Relaxed structures from a DFT study of Co on Ge's site at the 30° Shockley partial in Ge (Fd-3m)

They can include metastable forms and reference structures, such as a clean host or a free molecule. Learned potentials proposed many of the starting structures, and made any amorphous part.

The defect in the dipole's cell (CoGe575, net moment 1 μB), relaxed in r2SCAN:
576
Lattice="21.4749 -19.7064 0.976 20.3655 19.7064 -0.8394 0 0 16.0607" pbc="T T T"
Ge 12.514 9.426 -0.335
Ge 28.783 10.231 -0.275
Ge 17.227 6.147 -0.158
Ge 26.509 6.954 -0.179
Ge 26.48 9.403 -0.194
Ge 14.852 10.241 -0.212
Ge 14.877 12.714 -0.189
Ge 17.282 3.688 -0.088
Ge 24.201 6.135 -0.126
Ge 19.55 6.958 -0.128
Ge 19.528 9.417 -0.146
Ge 21.849 10.232 -0.142
Ge 21.854 12.69 -0.114
Ge 17.219 13.519 -0.123
Ge 24.17 13.509 -0.142
Ge 24.205 15.966 -0.076
Ge 21.968 2.861 -0.032
Ge 24.282 3.684 -0.048
Ge 17.277 15.981 -0.046
Ge 19.618 16.808 -0.023
Ge 19.749 -0.414 0.092
Ge 15.199 0.404 0.075
Ge 22.05 0.405 0.072
Ge 12.934 -0.431 0.154
Ge 12.97 -2.903 0.285
Ge 26.894 -2.857 0.274
Ge 29.328 -6.944 0.429
Ge 10.749 -6.306 0.455
Ge 31.66 -6.081 0.532
Ge 10.74 -3.899 0.456
Ge 31.664 -3.581 0.472
Ge 8.416 -7.039 0.587
Ge 6.141 -2.9 0.701
Ge 34.025 -2.795 0.877
Ge 6.202 -0.413 0.876
Ge 3.945 0.425 0.974
Ge 41.288 -0.425 1.11
Ge 39.003 0.42 1.171
Ge 4.23 2.885 1.2
Ge 34.215 -0.325 1.347
Ge 6.6 3.686 1.28
Ge 34.592 3.77 1.443
Ge 6.648 6.154 1.367
Ge 34.609 6.209 1.522
Ge 8.997 6.942 1.581
Ge 11.346 10.274 1.643
Ge 13.713 6.138 1.749
Ge 29.994 6.968 1.683
Ge 29.961 9.42 1.704
Ge 9.599 -0.657 1.793
Ge 11.434 2.809 1.753
Ge 32.256 3.187 1.751
Ge 13.755 3.671 1.835
Ge 27.691 6.143 1.814
Ge 16.041 6.961 1.832
Ge 16.029 9.427 1.809
Ge 25.319 10.22 1.822
Ge 25.315 12.671 1.845
Ge 18.463 2.863 1.944
Ge 27.811 3.695 1.935
Ge 20.719 6.136 1.889
Ge 23.033 6.951 1.88
Ge 23.006 9.406 1.862
Ge 18.359 10.238 1.858
Ge 18.374 12.701 1.888
Ge 20.701 13.517 1.903
Ge 30.094 -0.349 2.046
Ge 25.562 0.411 2.031
Ge 25.481 2.868 1.966
Ge 20.778 3.68 1.952
Ge 20.751 15.976 1.977
Ge 23.074 16.805 1.956
Ge 16.287 -0.42 2.136
Ge 23.258 -0.412 2.069
Ge 11.748 0.381 2.133
Ge 18.587 0.408 2.096
Ge 18.757 -16.813 2.185
Ge 21.082 -15.985 2.166
Ge 21.14 -13.525 2.241
Ge 21.072 -3.686 2.211
Ge 16.422 -2.876 2.225
Ge 23.386 -2.868 2.218
Ge 16.542 -12.678 2.289
Ge 23.467 -12.707 2.26
Ge 16.531 -10.231 2.322
Ge 23.483 -10.244 2.294
Ge 18.842 -9.414 2.287
Ge 25.813 -9.428 2.344
Ge 18.816 -6.961 2.276
Ge 25.803 -6.962 2.325
Ge 14.174 -6.168 2.342
Ge 21.129 -6.143 2.268
Ge 14.129 -3.713 2.29
Ge 28.096 -3.663 2.326
Ge 11.9 -9.463 2.446
Ge 28.133 -6.134 2.408
Ge 9.582 -3.014 2.431
Ge 30.417 -2.787 2.409
Ge 32.2 0.784 2.376
Ge 30.493 -10.277 2.512
Ge 11.884 -7.024 2.474
Ge 32.839 -6.944 2.573
Ge 7.258 -6.227 2.609
Ge 7.278 -3.786 2.653
Ge 35.184 -6.147 2.78
Ge 7.577 0.372 2.8
Ge 35.227 -3.673 2.863
Ge 37.601 -2.89 2.945
Ge 2.828 -0.428 2.975
Ge 0.544 0.416 3.036
Ge 37.873 -0.432 3.167
Ge 35.616 0.416 3.268
Ge 7.8 2.821 3.27
Ge 35.676 2.898 3.43
Ge 33.424 6.983 3.54
Ge 10.177 6.081 3.625
Ge 31.147 6.058 3.639
Ge 10.172 3.583 3.686
Co 31.11 3.772 3.665
Ge 12.511 6.94 3.728
Ge 12.514 9.427 3.681
Ge 28.795 10.22 3.727
Ge 26.52 6.954 3.828
Ge 26.484 9.406 3.816
Ge 14.85 10.249 3.802
Ge 14.868 12.724 3.827
Ge 14.951 2.854 3.887
Ge 17.274 3.68 3.928
Ge 24.268 3.679 3.946
Ge 17.22 6.141 3.857
Ge 24.21 6.136 3.884
Ge 19.544 6.955 3.886
Ge 19.526 9.415 3.867
Ge 21.848 10.232 3.871
Ge 21.86 12.692 3.898
Ge 17.211 13.523 3.898
Ge 24.179 13.51 3.869
Ge 24.225 15.97 3.932
Ge 28.883 0.417 4.029
Ge 21.959 2.86 3.967
Ge 28.999 2.893 3.985
Ge 17.262 15.985 3.979
Ge 19.601 16.809 3.999
Ge 19.794 -0.415 4.093
Ge 26.624 -0.424 4.096
Ge 15.074 0.401 4.124
Ge 22.094 0.405 4.073
Ge 22.215 -16.817 4.166
Ge 17.62 -15.974 4.217
Ge 24.556 -15.988 4.191
Ge 17.592 -3.699 4.232
Ge 19.896 -2.872 4.207
Ge 12.766 -0.457 4.232
Ge 17.671 -13.518 4.283
Ge 24.62 -13.526 4.272
Ge 19.988 -12.7 4.258
Ge 26.96 -12.715 4.34
Ge 19.994 -10.242 4.292
Ge 15.363 -9.436 4.341
Ge 22.314 -9.426 4.298
Ge 15.341 -6.982 4.337
Ge 22.293 -6.968 4.285
Ge 17.648 -6.155 4.286
Ge 24.615 -6.156 4.316
Ge 24.56 -3.697 4.25
Ge 12.971 -2.906 4.307
Ge 26.876 -2.869 4.295
Ge 13.059 -10.283 4.418
Ge 26.986 -10.244 4.366
Ge 29.333 -6.945 4.443
Ge 29.325 -9.43 4.49
Ge 10.701 -6.18 4.479
Ge 31.67 -6.089 4.541
Ge 10.684 -3.716 4.488
Ge 31.684 -3.593 4.479
Ge 8.411 -7.034 4.597
Ge 6.185 -2.931 4.705
Ge 6.399 -0.463 4.822
Ge 34.064 -2.834 4.873
Ge 4.097 0.405 4.938
Ge 32.274 0.691 4.95
Ge 41.218 -0.424 5.166
Ge 38.931 0.419 5.236
Ge 4.253 2.875 5.202
Ge 34.418 -0.39 5.253
Ge 6.615 3.678 5.275
Ge 34.501 3.788 5.426
Ge 6.658 6.149 5.372
Ge 34.588 6.217 5.531
Ge 32.152 3.053 5.575
Ge 9.003 6.94 5.59
Ge 29.99 6.93 5.673
Ge 29.958 9.392 5.705
Ge 11.346 10.274 5.659
Ge 11.405 2.792 5.784
Ge 13.702 6.126 5.769
Ge 27.675 6.138 5.833
Ge 16.034 6.954 5.846
Ge 16.026 9.421 5.82
Ge 25.317 10.217 5.833
Ge 30.251 -0.372 5.937
Ge 13.738 3.653 5.855
Ge 27.693 3.685 5.897
Ge 20.719 6.137 5.9
Ge 23.033 6.951 5.887
Ge 23.005 9.405 5.874
Ge 18.359 10.233 5.87
Ge 18.378 12.695 5.898
Ge 25.309 12.667 5.864
Ge 20.706 13.515 5.913
Ge 18.467 2.864 5.955
Ge 25.403 2.857 5.973
Ge 20.78 3.681 5.962
Ge 20.759 15.975 5.983
Ge 23.085 16.806 5.96
Ge 16.324 -0.423 6.101
Ge 23.217 -0.423 6.12
Ge 18.614 0.408 6.078
Ge 25.506 0.404 6.099
Ge 18.741 -16.814 6.206
Ge 21.071 -15.983 6.188
Ge 21.063 -3.694 6.23
Ge 16.425 -2.88 6.232
Ge 23.374 -2.877 6.237
Ge 21.132 -13.524 6.26
Ge 16.531 -12.684 6.305
Ge 23.46 -12.703 6.279
Ge 16.524 -10.236 6.34
Ge 23.481 -10.241 6.31
Ge 18.836 -9.419 6.304
Ge 18.809 -6.966 6.297
Ge 25.805 -6.96 6.34
Ge 14.177 -6.176 6.349
Ge 21.122 -6.149 6.287
Ge 14.134 -3.72 6.31
Ge 28.103 -3.662 6.339
Ge 11.574 0.355 6.256
Ge 11.896 -9.482 6.431
Ge 25.812 -9.426 6.361
Ge 11.885 -7.04 6.436
Ge 28.138 -6.134 6.42
Ge 30.438 -2.803 6.409
Ge 30.494 -10.279 6.526
Ge 32.836 -6.944 6.594
Ge 7.25 -6.233 6.627
Ge 9.549 -3.003 6.578
Ge 7.255 -3.794 6.701
Ge 35.179 -6.148 6.805
Ge 35.218 -3.674 6.899
Ge 2.895 -0.426 6.931
Ge 7.391 0.41 6.924
Ge 37.581 -2.88 6.972
Ge 0.608 0.417 7.002
Ge 37.732 -0.409 7.232
Ge 9.528 -0.651 7.254
Ge 7.765 2.844 7.303
Ge 35.426 0.454 7.352
Ge 35.598 2.921 7.435
Ge 10.168 6.085 7.644
Ge 33.426 7.005 7.567
Ge 10.155 3.591 7.708
Ge 31.14 3.707 7.723
Ge 31.129 6.162 7.693
Ge 12.507 6.94 7.745
Ge 12.515 9.425 7.695
Ge 28.784 10.218 7.725
Ge 26.502 6.953 7.84
Ge 26.477 9.402 7.829
Ge 14.853 10.24 7.815
Ge 14.878 12.712 7.838
Ge 14.966 2.854 7.899
Ge 28.855 2.896 7.908
Ge 17.281 3.688 7.941
Ge 17.226 6.148 7.871
Ge 24.194 6.135 7.898
Ge 19.549 6.959 7.9
Ge 19.527 9.417 7.883
Ge 21.848 10.232 7.886
Ge 21.853 12.691 7.915
Ge 17.22 13.519 7.905
Ge 24.169 13.509 7.885
Ge 29.067 0.447 7.965
Ge 21.94 2.858 7.989
Ge 24.241 3.682 7.969
Ge 17.278 15.981 7.982
Ge 24.204 15.966 7.952
Ge 19.619 16.809 8.006
Ge 19.743 -0.418 8.123
Ge 26.761 -0.412 8.075
Ge 15.199 0.404 8.105
Ge 22.041 0.403 8.104
Ge 22.229 -16.817 8.171
Ge 17.577 -15.98 8.219
Ge 24.57 -15.99 8.194
Ge 19.887 -2.872 8.225
Ge 12.934 -0.433 8.183
Ge 17.656 -13.524 8.301
Ge 24.626 -13.529 8.279
Ge 19.977 -12.705 8.276
Ge 26.967 -12.724 8.349
Ge 19.991 -10.246 8.307
Ge 22.312 -9.427 8.314
Ge 22.297 -6.967 8.3
Ge 17.638 -6.15 8.303
Ge 24.62 -6.151 8.33
Ge 17.585 -3.695 8.25
Ge 24.566 -3.691 8.264
Ge 12.97 -2.905 8.314
Ge 26.887 -2.864 8.306
Ge 13.05 -10.254 8.44
Ge 26.987 -10.251 8.38
Ge 15.359 -9.431 8.36
Ge 15.333 -6.98 8.356
Ge 29.324 -9.433 8.504
Ge 29.327 -6.949 8.46
Ge 10.749 -6.31 8.482
Ge 10.74 -3.902 8.484
Ge 31.666 -3.594 8.504
Ge 8.417 -7.049 8.598
Ge 31.662 -6.09 8.562
Ge 6.141 -2.9 8.728
Ge 34.037 -2.831 8.91
Ge 6.202 -0.414 8.905
Ge 3.945 0.425 9.003
Ge 41.289 -0.425 9.136
Ge 39.003 0.418 9.195
Ge 4.231 2.884 9.227
Ge 6.601 3.685 9.309
Ge 34.256 -0.383 9.377
Ge 6.649 6.153 9.398
Ge 34.554 3.771 9.511
Ge 34.581 6.209 9.557
Ge 8.998 6.94 9.611
Ge 29.956 7.014 9.696
Ge 29.943 9.449 9.721
Ge 11.347 10.271 9.674
Ge 9.599 -0.657 9.821
Ge 11.437 2.809 9.784
Ge 32.257 2.994 9.761
Ge 13.714 6.138 9.78
Ge 27.667 6.154 9.842
Ge 16.029 9.428 9.84
Ge 25.319 10.222 9.847
Ge 13.758 3.671 9.866
Ge 27.703 3.7 9.921
Ge 20.716 6.137 9.918
Ge 16.042 6.962 9.862
Ge 23.03 6.953 9.906
Ge 23.006 9.407 9.89
Ge 18.36 10.238 9.888
Ge 18.374 12.7 9.918
Ge 25.316 12.672 9.872
Ge 20.702 13.516 9.933
Ge 18.459 2.863 9.976
Ge 25.414 2.865 9.977
Ge 20.771 3.681 9.985
Ge 20.751 15.975 10.006
Ge 23.075 16.803 9.985
Ge 23.251 -0.418 10.1
Ge 30.084 -0.394 10.06
Ge 18.585 0.409 10.128
Ge 25.55 0.409 10.062
Ge 18.742 -16.815 10.2
Ge 21.072 -15.985 10.186
Ge 21.068 -3.69 10.242
Ge 23.38 -2.872 10.249
Ge 16.286 -0.42 10.167
Ge 11.748 0.381 10.163
Ge 21.136 -13.528 10.27
Ge 16.523 -12.687 10.326
Ge 23.464 -12.71 10.289
Ge 23.48 -10.248 10.324
Ge 18.835 -9.42 10.318
Ge 18.812 -6.965 10.308
Ge 21.125 -6.147 10.299
Ge 14.129 -3.712 10.32
Ge 16.421 -2.876 10.256
Ge 16.524 -10.237 10.356
Ge 25.809 -9.434 10.374
Ge 25.797 -6.969 10.356
Ge 14.173 -6.166 10.373
Ge 28.126 -6.147 10.439
Ge 28.083 -3.681 10.356
Ge 30.403 -2.82 10.436
Ge 32.236 0.638 10.394
Ge 30.493 -10.279 10.543
Ge 11.896 -9.462 10.478
Ge 11.882 -7.024 10.505
Ge 9.582 -3.015 10.459
Ge 32.842 -6.948 10.605
Ge 7.26 -6.232 10.628
Ge 7.279 -3.79 10.676
Ge 35.191 -6.162 10.813
Ge 7.576 0.371 10.83
Ge 35.237 -3.695 10.898
Ge 37.607 -2.895 10.976
Ge 2.829 -0.429 11.004
Ge 0.544 0.415 11.064
Ge 37.891 -0.436 11.198
Ge 35.634 0.4 11.298
Ge 7.799 2.82 11.3
Ge 35.701 2.885 11.457
Ge 33.431 7.013 11.587
Ge 10.172 3.583 11.716
Ge 31.098 3.888 11.724
Ge 10.176 6.081 11.655
Ge 31.094 6.293 11.711
Ge 12.514 9.426 11.713
Ge 12.511 6.94 11.759
Ge 26.48 9.417 11.847
Ge 14.851 10.246 11.836
Ge 28.788 10.241 11.757
Ge 14.954 2.855 11.921
Ge 28.872 2.893 11.92
Ge 17.221 6.142 11.889
Ge 24.202 6.139 11.914
Ge 19.546 6.956 11.918
Ge 26.507 6.966 11.858
Ge 19.528 9.416 11.898
Ge 21.85 10.232 11.902
Ge 14.871 12.72 11.864
Ge 21.861 12.691 11.928
Ge 17.213 13.52 11.93
Ge 24.182 13.509 11.899
Ge 28.907 0.421 12.044
Ge 21.953 2.862 12.003
Ge 17.278 3.682 11.964
Ge 24.255 3.684 11.982
Ge 17.265 15.981 12.011
Ge 24.226 15.968 11.962
Ge 19.605 16.807 12.03
Ge 19.795 -0.413 12.124
Ge 26.641 -0.413 12.121
Ge 22.094 0.407 12.105
Ge 22.212 -16.819 12.187
Ge 17.635 -15.977 12.242
Ge 24.555 -15.989 12.216
Ge 19.897 -2.869 12.238
Ge 15.074 0.402 12.155
Ge 17.672 -13.521 12.313
Ge 24.62 -13.528 12.3
Ge 19.987 -12.701 12.288
Ge 19.994 -10.243 12.322
Ge 22.314 -9.426 12.328
Ge 22.293 -6.967 12.316
Ge 24.615 -6.154 12.346
Ge 17.651 -6.149 12.316
Ge 17.595 -3.695 12.263
Ge 24.561 -3.695 12.28
Ge 12.971 -2.903 12.337
Ge 26.875 -2.862 12.323
Ge 12.766 -0.455 12.262
Ge 26.96 -12.716 12.369
Ge 26.986 -10.245 12.396
Ge 15.368 -9.422 12.374
Ge 15.346 -6.972 12.368
Ge 13.068 -10.263 12.454
Ge 29.325 -9.432 12.52
Ge 29.334 -6.948 12.473
Ge 10.701 -6.175 12.51
Ge 10.684 -3.712 12.518
Ge 31.684 -3.598 12.509
Ge 8.406 -7.021 12.626
Ge 31.672 -6.092 12.572
Ge 6.188 -2.938 12.734
Ge 34.074 -2.851 12.903
Ge 6.4 -0.467 12.851
Ge 4.097 0.402 12.969
Ge 32.311 0.638 12.958
Ge 41.225 -0.427 13.198
Ge 4.25 2.873 13.231
Ge 34.45 -0.419 13.284
Ge 38.939 0.415 13.27
Ge 6.613 3.677 13.304
Ge 6.657 6.149 13.402
Ge 34.594 3.782 13.482
Ge 32.304 2.993 13.617
Ge 34.596 6.218 13.567
Ge 9.002 6.939 13.621
Ge 11.345 10.276 13.691
Ge 11.404 2.792 13.815
Ge 13.702 6.126 13.8
Ge 29.955 7.028 13.751
Ge 29.945 9.459 13.758
Ge 13.738 3.653 13.886
Ge 27.718 3.707 13.929
Ge 20.722 6.138 13.934
Ge 27.667 6.159 13.862
Ge 16.035 6.953 13.879
Ge 23.036 6.951 13.923
Ge 16.027 9.42 13.854
Ge 23.006 9.405 13.908
Ge 18.36 10.232 13.903
Ge 25.318 10.219 13.869
Ge 18.38 12.694 13.93
Ge 25.31 12.668 13.897
Ge 20.708 13.514 13.945
Ge 30.267 -0.36 13.971
Ge 18.473 2.865 13.992
Ge 25.425 2.87 13.999
Ge 20.789 3.682 14.003
Ge 20.761 15.974 14.015
Ge 23.087 16.804 13.992
Ge 16.326 -0.419 14.132
Ge 23.229 -0.416 14.147
Ge 18.616 0.41 14.109
Ge 25.518 0.414 14.126
Ge 18.761 -16.818 14.23
Ge 21.083 -15.984 14.213
Ge 21.137 -13.525 14.288
Ge 16.535 -12.68 14.335
Ge 23.463 -12.702 14.308
Ge 23.483 -10.24 14.34
Ge 18.84 -9.416 14.335
Ge 18.813 -6.962 14.327
Ge 21.125 -6.145 14.317
Ge 14.136 -3.713 14.341
Ge 21.068 -3.689 14.26
Ge 16.427 -2.875 14.262
Ge 23.378 -2.871 14.267
Ge 11.574 0.356 14.287
Ge 16.53 -10.232 14.37
Ge 25.814 -9.424 14.391
Ge 25.807 -6.958 14.369
Ge 14.18 -6.166 14.38
Ge 28.139 -6.131 14.448
Ge 28.104 -3.659 14.365
Ge 30.436 -2.797 14.434
Ge 11.9 -9.463 14.466
Ge 11.889 -7.027 14.467
Ge 30.494 -10.279 14.557
Ge 32.835 -6.942 14.627
Ge 9.549 -3.002 14.61
Ge 7.251 -6.233 14.665
Ge 7.256 -3.795 14.735
Ge 35.179 -6.148 14.842
Ge 35.217 -3.673 14.937
Ge 37.582 -2.883 15.003
Ge 2.896 -0.427 14.963
Ge 0.609 0.415 15.036
Ge 7.39 0.409 14.954
Ge 9.528 -0.65 15.286
Ge 37.741 -0.414 15.267
Ge 7.762 2.844 15.333
Ge 35.439 0.452 15.386
Ge 35.678 2.916 15.464
Ge 33.437 7.009 15.601
Ge 10.152 3.591 15.738
Ge 31.184 3.713 15.701
Ge 10.167 6.086 15.675
Ge 31.137 6.169 15.7
Ge 12.505 6.941 15.775
Ge 14.966 2.854 15.93
Ge 28.898 2.906 15.931
Ge 29.08 0.458 15.997
Ge 26.774 -0.405 16.101
Ge 22.231 -16.818 16.204
Ge 24.571 -15.991 16.225
Ge 17.629 -15.979 16.256
Ge 17.671 -13.521 16.327
Ge 24.627 -13.529 16.309
Ge 19.987 -12.7 16.304
Ge 19.998 -10.241 16.337
Ge 22.317 -9.422 16.344
Ge 22.301 -6.962 16.33
Ge 17.642 -6.146 16.333
Ge 17.588 -3.691 16.28
Ge 24.572 -3.685 16.293
Ge 19.891 -2.869 16.254
Ge 26.967 -12.723 16.38
Ge 26.988 -10.249 16.41
Ge 15.363 -9.426 16.388
Ge 15.336 -6.975 16.385
Ge 24.624 -6.145 16.36
Ge 13.055 -10.25 16.468
Ge 29.325 -9.43 16.535
